Relaxed structures from a DFT study of interstitial O near the interface of amorphous SiO2 on amorphous InGaZnO4 (model 2)

They can include metastable forms and reference structures, such as a clean host or a free molecule. Learned potentials proposed many of the starting structures, and made any amorphous part.

A periodic cell (Ga20In20O151Si35Zn20, charge +2, net moment 2 μB), relaxed in r2SCAN:
246
Lattice="11 0 0 0 11 0 0 0 26.7144" pbc="T T T"
O 1.299 6.989 0.031
In 10.991 9.09 0.092
Zn 8.928 1.059 0.226
O 6.923 1.315 0.178
O 3.512 9.1 0.194
Zn 10.595 3.398 0.522
O 7.171 3.828 0.495
O 6.678 6.834 0.717
Zn 5.868 0.021 1.048
O 6.869 9.4 0.971
O 9.726 10.531 1.077
Ga 2.517 10.563 1.163
Zn 2.699 7.655 1.315
O 9.866 7.787 1.339
Zn 0.043 6.224 1.55
Zn 2.265 2.642 1.648
O 3.939 6.267 1.699
O 9.452 2.357 1.751
O 1.416 9.196 1.843
O 4.2 0.044 1.869
O 0.859 4.181 1.868
O 9.037 5.304 1.947
O 1.595 0.92 2.174
In 8.586 9.174 2.341
Zn 10.553 0.791 2.451
In 7.847 3.41 2.543
In 5.71 6.688 2.57
O 1.377 6.77 2.945
O 3.308 3.343 3.061
In 2.859 5.341 3.256
O 6.559 2.038 3.416
O 7.48 7.622 3.444
Ga 4.509 10.239 3.537
O 6.721 5.058 3.575
Ga 8.47 5.969 3.613
O 8.915 10.877 3.588
Ga 1.41 8.552 3.659
O 3.401 8.771 3.736
In 0.115 3.705 3.755
O 6.336 10.185 3.772
Zn 4.741 2.434 3.977
O 10.214 8.128 3.963
O 0.126 1.741 4.241
Zn 1.913 0.923 4.293
O 9.21 4.257 4.346
O 4.454 6.316 4.415
O 3.863 0.658 4.536
Ga 7.302 0.685 4.468
O 9.977 6.926 4.52
O 0.908 10.121 4.658
Zn 10.098 0.131 5.136
O 1.516 4.722 5.13
Zn 6.889 8.693 5.135
Ga 5.753 5.17 5.3
Ga 3.662 7.779 5.431
O 1.707 7.806 5.544
O 4.563 3.697 5.569
O 8.673 1.397 5.65
O 5.01 9.053 5.931
Ga 2.775 3.674 6.141
O 6.608 6.77 6.125
O 8.35 9.574 6.088
O 6.246 0.973 6.231
O 2.31 1.877 6.241
In 0.366 6.311 6.3
In 9.086 3.355 6.391
O 7.077 4.257 6.357
In 4.343 0.085 6.53
Ga 1.076 9.543 6.493
O 10.947 0.05 6.924
O 9.549 5.427 6.947
O 3.896 6.742 7.003
Zn 6.2 2.73 7.245
Zn 7.931 0.428 7.324
Ga 7.748 5.861 7.289
O 2.691 9.919 7.262
Ga 0.868 1.565 7.406
O 10.893 3.122 7.466
Zn 5.514 7.77 7.475
O 10.895 8.359 7.482
Ga 9.059 8.86 7.602
O 2.812 4.157 7.909
O 8.062 2.325 8.1
O 1.079 6.094 8.308
Ga 2.997 6.007 8.4
O 8.221 7.415 8.36
O 4.433 0.66 8.573
Zn 3.375 2.523 8.84
O 8.379 10.154 8.783
Zn 0.222 4.415 8.904
O 5.416 3.099 8.962
O 7.243 5.227 9.018
O 5.421 8.793 9.013
O 1.69 1.476 9.051
In 3.536 9.748 9.184
Ga 0.672 7.864 9.284
O 2.588 7.778 9.562
Ga 8.618 2.713 9.809
O 4.238 5.817 9.785
Ga 8.732 6.173 9.819
Ga 5.7 4.677 9.896
O 0.503 9.621 10.043
O 9.984 1.516 10.112
Zn 9.8 10.58 10.075
O 9.508 4.392 10.172
O 10.32 7.111 10.257
In 7 8.926 10.326
In 5.312 1.367 10.425
Ga 0.715 1.953 10.513
O 3.712 2.662 10.805
O 1.048 3.806 10.778
O 7.361 2.144 11.075
Ga 3.729 7.093 11.145
O 3.482 10.614 11.063
O 7.875 7.104 11.173
O 6.08 10.631 11.29
O 8.699 9.728 11.534
Ga 2.752 3.92 11.641
O 5.94 4.737 11.718
O 5.334 7.891 11.848
In 1.572 10.106 11.76
Zn 10.548 4.628 11.953
O 0.915 1.097 12.096
O 3.011 5.678 12.213
In 9.649 7.949 12.266
O 2.73 8.264 12.284
In 7.576 0.365 12.496
Zn 6.955 3.388 12.655
O 10.816 6.296 12.796
In 6.699 6.4 12.779
In 4.396 9.655 12.768
Zn 1.486 7.048 13.187
O 0.319 9.039 13.298
O 2.581 3.403 13.393
O 6.162 1.866 13.47
O 8.115 4.731 13.498
O 10.36 3.462 13.611
O 9.011 0.727 13.818
O 8.186 7.549 13.831
O 2.448 10.481 13.801
In 0.954 2.079 13.901
O 5.664 10.498 14.144
In 3.464 5.045 14.268
O 5.275 6.201 14.386
Si 1.145 9.84 14.492
Si 9.183 4.096 14.578
Si 5.615 1.009 14.751
O 0.176 0.061 14.983
O 2.17 6.489 15.055
Si 9.53 10.981 15.125
O 4.147 1.506 15.23
O 8.964 9.493 15.293
O 8.304 3.02 15.407
Si 8.174 8.099 15.358
O 4.027 8.219 15.591
O 1.646 2.476 15.728
O 9.847 5.028 15.743
Si 5.3 7.216 15.693
O 6.601 8.133 15.769
O 1.438 8.896 15.756
O 6.606 1.157 16.032
Si 2.526 7.745 16.047
O 3.881 3.96 16.147
Si 3.166 2.389 16.151
O 9.196 0.781 16.475
Si 7.997 1.856 16.483
O 8.875 7.247 16.515
O 5.095 6.198 16.934
Si 9.389 5.833 17.085
Si 4.652 4.725 17.423
O 2.556 7.468 17.617
O 3.159 1.919 17.68
O 5.915 3.858 17.84
O 8.212 5.065 17.886
O 7.997 2.417 17.988
O 10.545 6.142 18.169
O 0.734 0.76 18.42
Si 7.397 3.816 18.501
O 3.631 4.813 18.641
Si 2.011 1.74 18.803
Si 2.571 7.888 19.184
O 1.396 3.157 19.273
O 9.844 9.752 19.276
O 2.973 9.431 19.42
Si 10.839 0.026 19.575
Si 10.85 6.524 19.723
O 1.124 7.508 19.765
O 2.881 1.046 19.986
O 3.643 7.022 20.008
O 7.357 3.818 20.107
Si 3.793 5.43 20.142
O 9.909 1.109 20.372
O 0.125 5.127 20.518
O 9.689 7.4 20.459
Si 2.544 10.558 20.514
Si 9.285 8.961 20.626
O 0.947 10.471 20.633
Si 1.258 3.972 20.664
O 5.257 5.213 20.712
O 2.658 4.714 21.033
O 7.696 9.005 21.006
Si 6.5 4.428 21.339
Si 9.375 0.563 21.812
O 0.981 2.861 21.812
O 7.753 0.498 21.939
O 9.813 9.954 21.863
O 3.184 10.381 21.96
O 7.402 5.475 22.146
O 5.89 3.258 22.273
Si 7.237 9.966 22.26
O 5.65 9.802 22.372
O 10.014 1.506 22.958
Si 4.378 10.551 23.006
Si 0.441 2.244 23.187
O 4.827 1.069 23.304
O 9.64 4.962 23.392
Si 8.271 5.85 23.442
O 8.857 7.368 23.381
Si 5.286 2.577 23.581
O 7.839 9.682 23.758
O 1.353 1.174 24.03
O 3.932 3.304 24.18
O 0.462 3.444 24.272
O 0.958 5.984 24.358
Si 8.88 8.621 24.402
O 3.856 9.898 24.389
Si 10.782 4.875 24.499
O 6.416 2.69 24.756
O 7.469 5.557 24.791
O 3.196 7.342 24.944
O 10.304 9.159 24.883
Si 3.993 8.68 25.424
Si 2.078 6.304 25.48
O 5.582 8.369 25.515
Si 1.148 1.216 25.643
Si 3.438 3.439 25.703
O 8.18 8.077 25.808
O 2.785 4.891 25.955
O 10.194 4.908 26.05
O 10.7 1.732 26.169
O 2.3 2.332 26.257
O 1.495 10.781 26.305
Si 6.301 2.754 26.365
Si 6.764 8.212 26.571
O 4.701 3.032 26.683
In 8.238 5.623 26.666

A periodic cell (Ga20In20O151Si35Zn20), relaxed in r2SCAN:
246
Lattice="11 0 0 0 11 0 0 0 26.7144" pbc="T T T"
O 1.373 6.975 0.025
In 0.024 8.998 0.023
In 8.386 5.809 0.057
O 6.977 1.341 0.241
O 3.444 9.058 0.19
Zn 8.954 0.969 0.273
Zn 10.568 3.361 0.525
O 7.209 3.9 0.487
O 6.718 6.934 0.723
O 9.788 7.571 1.07
O 6.977 9.487 1.054
O 9.817 10.435 1.054
Ga 2.509 10.522 1.16
Zn 2.725 7.641 1.404
Zn 6.058 0.152 1.458
Zn 0.097 6.186 1.563
Zn 2.242 2.613 1.656
O 3.991 6.235 1.698
O 9.457 2.31 1.764
O 1.359 9.159 1.827
O 0.852 4.144 1.858
O 4.203 10.983 1.87
O 9.052 5.228 2.026
O 1.58 0.887 2.135
In 8.768 9.042 2.372
Zn 10.547 0.731 2.471
In 7.843 3.408 2.515
In 5.76 6.658 2.567
O 1.429 6.726 2.916
O 3.345 3.318 3.012
O 6.536 1.947 3.274
In 2.902 5.304 3.261
O 7.51 7.592 3.461
O 8.898 10.822 3.544
O 6.743 5.032 3.603
Ga 4.435 10.188 3.552
Ga 8.536 5.952 3.688
Ga 1.25 8.505 3.663
O 3.351 8.711 3.692
O 6.276 10.209 3.742
In 0.097 3.705 3.755
Zn 4.748 2.393 3.965
O 10.274 8.209 4.003
Zn 1.9 0.885 4.248
O 0.153 1.741 4.235
Ga 7.326 0.663 4.427
O 9.217 4.23 4.423
O 4.464 6.305 4.417
O 3.825 0.654 4.51
O 10.034 6.838 4.493
O 0.962 10.136 4.65
Zn 10.084 0.158 5.121
O 1.521 4.694 5.12
Zn 6.856 8.7 5.083
Ga 5.748 5.16 5.302
Ga 3.617 7.767 5.398
O 4.545 3.683 5.531
O 8.612 1.427 5.6
O 1.677 7.791 5.551
O 4.957 9.06 5.888
Ga 2.764 3.65 6.137
O 6.605 6.771 6.129
O 8.22 9.615 6.13
O 6.162 0.993 6.219
In 0.277 6.329 6.249
O 2.351 1.843 6.314
In 9.057 3.312 6.41
O 7.042 4.257 6.392
In 4.269 0.122 6.517
Ga 1.048 9.539 6.462
O 10.922 0.025 6.944
O 3.881 6.755 6.997
O 9.533 5.377 7.091
Zn 7.866 0.424 7.261
Zn 6.176 2.709 7.256
Ga 7.718 5.85 7.308
O 2.655 9.915 7.27
Ga 0.862 1.521 7.419
Zn 5.493 7.804 7.431
O 10.887 3.08 7.463
O 10.847 8.358 7.473
Ga 9.021 8.876 7.578
O 2.815 4.156 7.899
O 8.057 2.299 8.114
O 1.059 6.105 8.269
Ga 2.972 5.997 8.37
O 8.186 7.437 8.369
O 4.402 0.65 8.585
Zn 3.332 2.518 8.843
Zn 0.116 4.458 8.822
O 8.356 10.162 8.791
O 5.403 3.088 8.982
O 7.201 5.251 9.048
O 5.397 8.774 9.014
O 1.653 1.452 9.087
In 3.518 9.744 9.169
Ga 0.644 7.855 9.252
O 2.562 7.78 9.566
Ga 8.594 2.718 9.802
O 4.186 5.799 9.791
Ga 8.71 6.187 9.807
Ga 5.657 4.669 9.898
O 0.487 9.606 10.049
Zn 9.811 10.59 10.024
O 9.945 1.523 10.186
O 9.479 4.399 10.174
O 10.313 7.093 10.253
In 7.022 8.955 10.262
In 5.277 1.367 10.411
Ga 0.684 1.983 10.525
O 3.678 2.658 10.825
O 1.022 3.827 10.794
O 7.342 2.165 11.086
Ga 3.689 7.105 11.124
O 3.474 10.61 11.061
O 7.863 7.13 11.17
O 6.082 10.636 11.288
O 8.713 9.742 11.521
Ga 2.728 3.928 11.638
O 5.902 4.75 11.734
In 1.56 10.121 11.753
Zn 10.546 4.674 11.932
O 5.295 7.882 11.85
O 0.907 1.112 12.108
O 2.977 5.694 12.215
In 9.642 7.953 12.247
O 2.703 8.277 12.292
In 7.622 0.402 12.425
Zn 6.921 3.4 12.656
In 4.398 9.661 12.74
In 6.674 6.425 12.759
O 10.767 6.305 12.856
Zn 1.452 7.054 13.164
O 0.295 9.066 13.305
O 2.57 3.43 13.408
O 6.185 1.845 13.473
O 8.075 4.737 13.531
O 10.333 3.462 13.608
O 8.154 7.576 13.83
O 2.432 10.502 13.808
O 8.973 0.71 13.85
In 0.947 2.102 13.9
In 3.457 5.082 14.248
O 5.603 10.484 14.178
O 5.269 6.225 14.402
Si 1.131 9.857 14.49
Si 9.167 4.097 14.577
Si 5.612 1 14.743
O 0.161 0.073 15.004
O 2.159 6.501 15.065
Si 9.518 10.973 15.145
O 4.155 1.552 15.212
O 8.981 9.476 15.344
O 8.3 3.025 15.435
Si 8.157 8.1 15.359
O 4.013 8.237 15.613
O 1.643 2.488 15.737
Si 5.29 7.242 15.701
O 9.85 5.014 15.751
O 6.587 8.162 15.789
O 1.426 8.912 15.761
O 6.59 1.152 16.041
Si 2.51 7.758 16.047
Si 3.17 2.422 16.133
O 3.878 3.996 16.15
O 9.179 0.774 16.496
Si 7.98 1.851 16.492
O 8.825 7.213 16.514
O 5.092 6.23 16.953
Si 9.4 5.827 17.084
Si 4.665 4.746 17.42
O 2.541 7.476 17.622
O 3.187 1.948 17.665
O 5.945 3.894 17.816
O 8.273 5.043 17.943
O 7.974 2.401 18.008
O 10.574 6.182 18.141
O 0.767 0.77 18.389
Si 7.405 3.814 18.519
O 3.675 4.802 18.669
Si 2.037 1.755 18.78
Si 2.588 7.888 19.188
O 9.876 9.762 19.231
O 1.414 3.165 19.264
O 2.996 9.43 19.426
Si 10.866 0.039 19.54
Si 10.863 6.534 19.706
O 1.15 7.499 19.791
O 2.91 1.054 19.956
O 3.675 7.023 19.997
O 7.332 3.824 20.125
Si 3.811 5.432 20.166
O 9.934 1.13 20.32
O 9.697 7.418 20.423
O 0.114 5.123 20.484
Si 2.569 10.575 20.504
Si 9.294 8.982 20.581
O 0.97 10.49 20.606
Si 1.255 3.977 20.657
O 5.25 5.211 20.797
O 7.703 9.035 20.943
O 2.643 4.738 21.03
Si 6.5 4.402 21.394
O 7.751 0.529 21.829
Si 9.377 0.59 21.755
O 0.981 2.864 21.798
O 9.823 9.983 21.803
O 3.208 10.426 21.948
O 7.407 5.411 22.235
Si 7.242 10.002 22.198
O 5.897 3.198 22.285
O 5.659 9.8 22.331
O 10.004 1.522 22.911
Si 4.394 10.529 23.017
Si 0.435 2.244 23.18
O 8.768 7.433 23.329
O 4.882 1.024 23.369
O 9.713 5.073 23.4
Si 8.3 5.884 23.497
Si 5.329 2.541 23.629
O 7.883 9.784 23.682
O 1.341 1.169 24.011
O 3.971 3.27 24.2
O 0.446 3.441 24.254
O 3.822 9.831 24.347
O 1.053 5.953 24.366
Si 8.868 8.683 24.36
Si 10.832 4.896 24.523
O 6.472 2.687 24.78
O 10.333 9.135 24.801
O 7.591 5.609 24.891
O 3.306 7.282 24.955
Si 2.164 6.274 25.504
Si 4.004 8.673 25.451
Si 1.16 1.191 25.639
O 5.602 8.502 25.583
Si 3.484 3.398 25.733
O 8.146 8.232 25.759
O 2.842 4.853 25.982
O 10.258 4.904 26.066
O 10.711 1.706 26.157
O 2.324 2.302 26.241
O 1.519 10.752 26.266
Si 6.369 2.773 26.401
Si 6.797 8.349 26.63
O 4.752 3.004 26.696

A periodic cell (Ga20In20O151Si35Zn20, charge +1, net moment 1 μB), relaxed in HSE06:
246
Lattice="11 0 0 0 11 0 0 0 26.7144" pbc="T T T"
O 1.331 6.965 0.021
O 6.91 1.305 0.149
O 3.491 9.107 0.141
In 10.976 9.089 0.069
Zn 8.929 1.052 0.209
Zn 10.574 3.403 0.539
O 7.16 3.82 0.482
O 6.677 6.837 0.707
O 6.871 9.392 0.963
O 9.741 10.525 1.03
Zn 5.871 0.015 1.051
Ga 2.502 10.57 1.147
Zn 2.718 7.666 1.288
O 9.86 7.777 1.279
Zn 0.059 6.257 1.555
O 9.416 2.342 1.729
Zn 2.239 2.657 1.677
O 3.954 6.299 1.731
O 1.439 9.183 1.831
O 4.195 0.007 1.858
O 0.824 4.182 1.89
O 9.004 5.291 1.939
O 1.589 0.921 2.143
In 8.617 9.164 2.303
Zn 10.517 0.779 2.46
In 7.84 3.405 2.541
In 5.73 6.688 2.579
O 3.32 3.388 3.04
O 1.383 6.783 2.971
In 2.877 5.371 3.281
O 6.55 2.04 3.393
O 7.494 7.616 3.43
Ga 4.507 10.26 3.546
O 6.716 5.058 3.581
Ga 8.46 5.953 3.608
O 8.904 10.83 3.554
Ga 1.492 8.567 3.667
In 0.121 3.711 3.788
O 3.442 8.767 3.752
O 6.321 10.204 3.792
Zn 4.733 2.447 3.988
O 10.198 8.104 4.053
O 0.139 1.746 4.21
Zn 1.9 0.897 4.293
O 9.215 4.266 4.334
Ga 7.329 0.699 4.446
O 4.466 6.327 4.429
O 3.853 0.669 4.542
O 9.963 6.926 4.552
O 0.972 10.098 4.653
Zn 10.08 0.158 5.143
O 1.512 4.726 5.144
Zn 6.896 8.72 5.128
Ga 5.757 5.176 5.316
Ga 3.683 7.779 5.462
O 8.64 1.452 5.609
O 4.545 3.726 5.551
O 1.734 7.789 5.565
O 5.02 9.053 5.958
O 6.624 6.768 6.126
O 8.348 9.588 6.106
Ga 2.776 3.678 6.156
O 6.215 0.977 6.254
O 2.306 1.892 6.259
In 0.383 6.314 6.329
In 9.077 3.338 6.396
O 7.074 4.261 6.375
In 4.348 0.089 6.541
Ga 1.095 9.557 6.491
O 10.976 0.045 6.928
O 9.562 5.413 6.934
O 3.917 6.745 7.032
Zn 7.932 0.437 7.286
Zn 6.235 2.717 7.281
Ga 7.767 5.856 7.284
O 2.711 9.918 7.277
Ga 0.867 1.564 7.417
O 10.889 3.119 7.469
Zn 5.539 7.774 7.487
O 10.913 8.365 7.488
Ga 9.078 8.871 7.601
O 2.823 4.17 7.917
O 8.101 2.323 8.121
O 1.086 6.096 8.326
O 8.248 7.413 8.335
Ga 3.004 6.01 8.415
O 4.424 0.66 8.595
O 8.39 10.151 8.787
Zn 3.359 2.533 8.866
Zn 0.207 4.415 8.904
O 5.431 3.106 8.991
O 7.233 5.267 9.022
O 5.436 8.789 9.038
O 1.665 1.496 9.073
In 3.558 9.747 9.191
Ga 0.671 7.875 9.295
O 2.586 7.786 9.579
Ga 8.627 2.724 9.819
O 4.23 5.819 9.809
Ga 8.722 6.204 9.817
Ga 5.701 4.69 9.899
O 0.501 9.622 10.072
Zn 9.808 10.589 10.07
O 9.975 1.525 10.184
O 9.499 4.413 10.174
O 10.307 7.134 10.256
In 7.018 8.976 10.317
In 5.321 1.397 10.408
Ga 0.712 1.957 10.544
O 3.714 2.66 10.838
O 1.042 3.806 10.811
O 7.37 2.166 11.094
O 3.47 10.576 11.075
Ga 3.707 7.097 11.162
O 7.857 7.141 11.167
O 6.087 10.669 11.28
O 8.695 9.743 11.541
Ga 2.748 3.909 11.665
O 5.961 4.763 11.722
In 1.568 10.104 11.777
O 5.302 7.896 11.877
Zn 10.544 4.657 11.961
O 0.934 1.102 12.125
O 3.01 5.67 12.226
In 9.636 7.953 12.261
O 2.706 8.257 12.307
In 7.594 0.4 12.464
Zn 6.938 3.402 12.673
O 10.77 6.313 12.83
In 6.679 6.43 12.771
In 4.377 9.652 12.765
Zn 1.446 7.054 13.196
O 0.299 9.055 13.308
O 2.567 3.429 13.427
O 6.184 1.852 13.484
O 10.339 3.445 13.619
O 8.09 4.723 13.559
O 8.152 7.569 13.83
O 2.43 10.477 13.817
O 8.958 0.664 13.867
In 0.952 2.098 13.912
O 5.606 10.493 14.153
In 3.454 5.073 14.27
O 5.266 6.211 14.401
Si 1.127 9.843 14.5
Si 9.176 4.072 14.597
Si 5.61 0.998 14.747
O 0.155 0.054 15.006
O 2.165 6.495 15.067
O 4.157 1.54 15.223
Si 9.516 10.939 15.16
O 8.32 2.986 15.439
Si 8.157 8.075 15.367
O 8.996 9.439 15.357
O 4.019 8.221 15.614
O 1.647 2.458 15.74
Si 5.292 7.223 15.704
O 9.863 4.982 15.767
O 6.588 8.142 15.786
O 1.429 8.896 15.762
O 6.591 1.131 16.037
Si 2.516 7.749 16.05
Si 3.17 2.404 16.145
O 3.868 3.979 16.153
O 9.17 0.735 16.51
Si 7.981 1.818 16.494
O 8.818 7.173 16.507
O 5.091 6.207 16.945
Si 9.394 5.796 17.091
Si 4.658 4.73 17.419
O 2.541 7.462 17.619
O 3.178 1.934 17.674
O 5.932 3.872 17.807
O 8.261 5.011 17.931
O 7.96 2.373 18.004
O 10.554 6.16 18.153
O 0.756 0.768 18.404
Si 7.392 3.786 18.503
O 3.663 4.805 18.659
Si 2.03 1.746 18.788
Si 2.575 7.884 19.178
O 9.868 9.759 19.242
O 1.413 3.156 19.273
O 2.979 9.426 19.403
Si 10.857 0.032 19.55
Si 10.857 6.527 19.707
O 1.137 7.498 19.772
O 2.9 1.042 19.962
O 3.654 7.026 19.998
O 7.314 3.796 20.105
Si 3.798 5.437 20.151
O 9.924 1.113 20.337
O 9.701 7.413 20.432
O 0.121 5.124 20.492
Si 2.558 10.559 20.489
Si 9.298 8.973 20.586
O 0.962 10.479 20.609
Si 1.259 3.977 20.656
O 5.245 5.225 20.757
O 2.647 4.733 21.026
O 7.71 9.02 20.953
Si 6.484 4.409 21.348
Si 9.383 0.571 21.771
O 0.981 2.873 21.804
O 9.821 9.966 21.818
O 7.764 0.504 21.886
O 3.206 10.383 21.927
O 7.401 5.434 22.156
Si 7.257 9.973 22.214
O 5.872 3.23 22.261
O 5.671 9.804 22.322
O 10.013 1.512 22.919
Si 4.399 10.534 22.974
Si 0.433 2.25 23.174
O 4.847 1.043 23.305
O 8.813 7.373 23.348
O 9.645 4.988 23.388
Si 8.264 5.848 23.444
Si 5.284 2.556 23.578
O 7.862 9.7 23.707
O 1.337 1.183 24.019
O 3.927 3.272 24.164
O 0.44 3.447 24.253
O 3.868 9.858 24.332
O 0.964 5.967 24.357
Si 8.869 8.619 24.375
Si 10.775 4.878 24.503
O 6.416 2.691 24.741
O 7.481 5.559 24.797
O 3.203 7.323 24.912
O 10.302 9.118 24.853
Si 3.99 8.664 25.393
Si 2.093 6.288 25.467
O 5.573 8.359 25.51
Si 1.14 1.228 25.636
Si 3.44 3.422 25.688
O 8.151 8.101 25.769
O 2.815 4.883 25.927
O 10.18 4.905 26.04
O 10.7 1.753 26.152
O 2.295 2.337 26.239
O 1.486 10.79 26.282
Si 6.3 2.746 26.352
Si 6.759 8.212 26.562
O 4.702 3.016 26.659
In 8.232 5.62 26.675

A periodic cell (Ga20In20O151Si35Zn20), relaxed in HSE06:
246
Lattice="11 0 0 0 11 0 0 0 26.7144" pbc="T T T"
In 8.379 5.752 0.043
O 1.394 6.955 0.012
In 0.01 8.992 0.017
Zn 8.945 0.953 0.249
O 6.947 1.307 0.182
O 3.45 9.06 0.155
Zn 10.555 3.346 0.531
O 7.204 3.857 0.472
O 6.739 6.888 0.71
O 6.961 9.428 1.03
O 9.805 10.419 1.037
O 9.808 7.569 1.073
Ga 2.491 10.517 1.149
Zn 5.951 0.047 1.213
Zn 2.743 7.64 1.379
Zn 0.129 6.189 1.551
O 9.414 2.283 1.729
Zn 2.233 2.627 1.669
O 4.03 6.265 1.722
O 1.369 9.147 1.812
O 0.819 4.128 1.871
O 4.192 10.959 1.857
O 9.027 5.214 2.009
O 1.585 0.889 2.124
In 8.783 9.034 2.363
Zn 10.536 0.744 2.459
In 7.847 3.409 2.512
In 5.801 6.663 2.572
O 1.468 6.723 2.91
O 3.345 3.349 3.013
O 6.557 2.011 3.339
In 2.951 5.333 3.277
O 7.535 7.596 3.452
O 8.915 10.808 3.53
O 6.764 5.052 3.615
Ga 4.457 10.213 3.558
Ga 8.56 5.951 3.676
Ga 1.279 8.507 3.661
O 3.362 8.743 3.714
In 0.137 3.72 3.793
O 6.284 10.206 3.783
Zn 4.75 2.417 3.982
O 10.302 8.179 3.975
Zn 1.898 0.877 4.25
O 0.155 1.751 4.21
Ga 7.348 0.665 4.381
O 9.244 4.234 4.411
O 4.488 6.334 4.427
O 3.833 0.666 4.519
O 10.058 6.847 4.475
O 0.966 10.133 4.65
Zn 10.089 0.161 5.123
O 1.533 4.716 5.131
Zn 6.867 8.712 5.1
Ga 5.769 5.179 5.307
Ga 3.632 7.789 5.41
O 4.546 3.728 5.523
O 8.6 1.414 5.589
O 1.688 7.805 5.551
O 4.965 9.07 5.919
Ga 2.779 3.675 6.148
O 6.614 6.771 6.147
O 8.246 9.613 6.138
In 0.291 6.359 6.241
O 6.147 1.009 6.267
O 2.351 1.875 6.31
In 9.041 3.299 6.38
O 7.06 4.264 6.399
In 4.279 0.13 6.533
Ga 1.066 9.558 6.466
O 10.95 0.044 6.934
O 3.868 6.779 7.012
O 9.556 5.377 7.082
Zn 7.849 0.418 7.252
Zn 6.191 2.722 7.284
Ga 7.736 5.851 7.315
O 2.668 9.934 7.284
Ga 0.868 1.547 7.416
O 10.865 3.082 7.417
Zn 5.488 7.804 7.449
O 10.865 8.382 7.481
Ga 9.037 8.882 7.589
O 2.838 4.178 7.901
O 8.072 2.308 8.116
O 1.051 6.118 8.26
Ga 2.962 6.012 8.383
O 8.214 7.432 8.355
O 4.386 0.663 8.609
Zn 10.984 4.519 8.721
O 8.359 10.159 8.797
Zn 3.319 2.546 8.873
O 5.412 3.107 9.007
O 5.406 8.786 9.032
O 1.63 1.507 9.093
O 7.185 5.287 9.053
In 3.53 9.746 9.181
Ga 0.637 7.871 9.265
O 2.549 7.79 9.575
Ga 8.591 2.724 9.807
O 4.176 5.819 9.807
Ga 8.687 6.221 9.823
Ga 5.649 4.696 9.91
Zn 9.803 10.605 10.041
O 0.473 9.614 10.075
O 9.94 1.539 10.206
O 9.468 4.419 10.153
O 10.293 7.118 10.256
In 7.02 9 10.271
In 5.281 1.392 10.407
Ga 0.673 2.006 10.547
O 3.697 2.68 10.849
O 1.02 3.821 10.87
O 7.344 2.18 11.096
Ga 3.666 7.106 11.149
O 3.455 10.586 11.071
O 7.837 7.17 11.176
O 6.077 10.669 11.281
O 8.694 9.761 11.533
Ga 2.722 3.921 11.679
O 5.925 4.779 11.738
In 1.547 10.126 11.768
Zn 10.55 4.687 11.938
O 5.262 7.891 11.882
O 0.911 1.119 12.123
O 2.98 5.689 12.241
In 9.62 7.973 12.254
O 2.675 8.276 12.302
In 7.604 0.42 12.432
Zn 6.911 3.415 12.671
In 4.368 9.661 12.748
O 10.74 6.33 12.845
In 6.653 6.452 12.766
Zn 1.424 7.068 13.19
O 0.28 9.07 13.316
O 6.186 1.848 13.484
O 2.584 3.439 13.451
O 10.326 3.455 13.619
O 8.066 4.729 13.569
O 8.131 7.585 13.837
O 2.412 10.498 13.815
O 8.927 0.66 13.882
In 0.949 2.119 13.906
O 5.568 10.493 14.168
In 3.449 5.101 14.27
O 5.261 6.231 14.42
Si 1.113 9.86 14.499
Si 9.163 4.08 14.594
Si 5.602 1 14.744
O 0.14 0.067 15.013
O 2.153 6.515 15.073
O 4.157 1.568 15.217
Si 9.502 10.943 15.169
Si 8.146 8.082 15.374
O 8.995 9.439 15.38
O 8.314 2.997 15.453
O 4.01 8.239 15.631
O 1.641 2.466 15.744
Si 5.283 7.244 15.719
O 9.858 4.989 15.765
O 6.581 8.16 15.808
O 1.423 8.919 15.768
O 6.58 1.136 16.04
Si 3.167 2.425 16.138
Si 2.505 7.768 16.055
O 3.86 4.004 16.165
O 9.156 0.74 16.519
Si 7.969 1.825 16.5
O 8.799 7.169 16.513
O 5.08 6.23 16.965
Si 9.4 5.801 17.091
Si 4.663 4.745 17.427
O 2.532 7.473 17.626
O 3.192 1.948 17.666
O 5.95 3.897 17.793
O 7.948 2.375 18.015
O 8.291 5.009 17.957
O 10.572 6.177 18.139
O 0.782 0.768 18.392
Si 7.397 3.795 18.515
O 3.695 4.795 18.689
Si 2.05 1.75 18.783
Si 2.586 7.883 19.187
O 9.897 9.758 19.218
O 1.43 3.156 19.274
O 2.993 9.423 19.417
Si 10.879 0.035 19.536
Si 10.866 6.527 19.699
O 1.152 7.49 19.789
O 2.925 1.043 19.951
O 3.672 7.024 19.999
O 7.302 3.814 20.116
Si 3.813 5.436 20.179
O 9.94 1.121 20.306
O 9.705 7.416 20.41
O 0.12 5.117 20.474
Si 2.578 10.567 20.495
Si 9.306 8.979 20.558
O 0.981 10.493 20.605
Si 1.262 3.976 20.658
O 5.245 5.229 20.825
O 7.716 9.035 20.912
O 2.642 4.743 21.035
Si 6.489 4.393 21.39
Si 9.385 0.58 21.737
O 7.763 0.518 21.816
O 0.984 2.868 21.8
O 9.829 9.977 21.782
O 3.225 10.403 21.932
O 7.412 5.38 22.233
Si 7.263 9.99 22.175
O 5.879 3.184 22.265
O 5.68 9.792 22.306
O 10.011 1.511 22.892
Si 4.415 10.512 22.992
Si 0.434 2.237 23.171
O 8.761 7.412 23.312
O 4.888 1.006 23.352
O 9.714 5.064 23.397
Si 8.3 5.865 23.488
Si 5.319 2.526 23.607
O 7.899 9.764 23.658
O 1.337 1.165 24.004
O 3.959 3.243 24.179
O 0.432 3.426 24.249
Si 8.873 8.658 24.34
O 3.86 9.81 24.324
O 1.051 5.931 24.362
Si 10.828 4.881 24.52
O 6.461 2.687 24.753
O 10.335 9.097 24.795
O 7.595 5.595 24.88
O 3.296 7.272 24.922
Si 4.008 8.649 25.425
Si 2.169 6.258 25.485
Si 1.157 1.192 25.63
O 5.598 8.443 25.575
Si 3.48 3.384 25.709
O 8.149 8.21 25.736
O 2.865 4.847 25.957
O 10.711 1.699 26.148
O 10.254 4.89 26.058
O 2.317 2.304 26.228
O 1.514 10.754 26.256
Si 6.358 2.754 26.372
Si 6.804 8.289 26.605
O 4.746 2.984 26.669
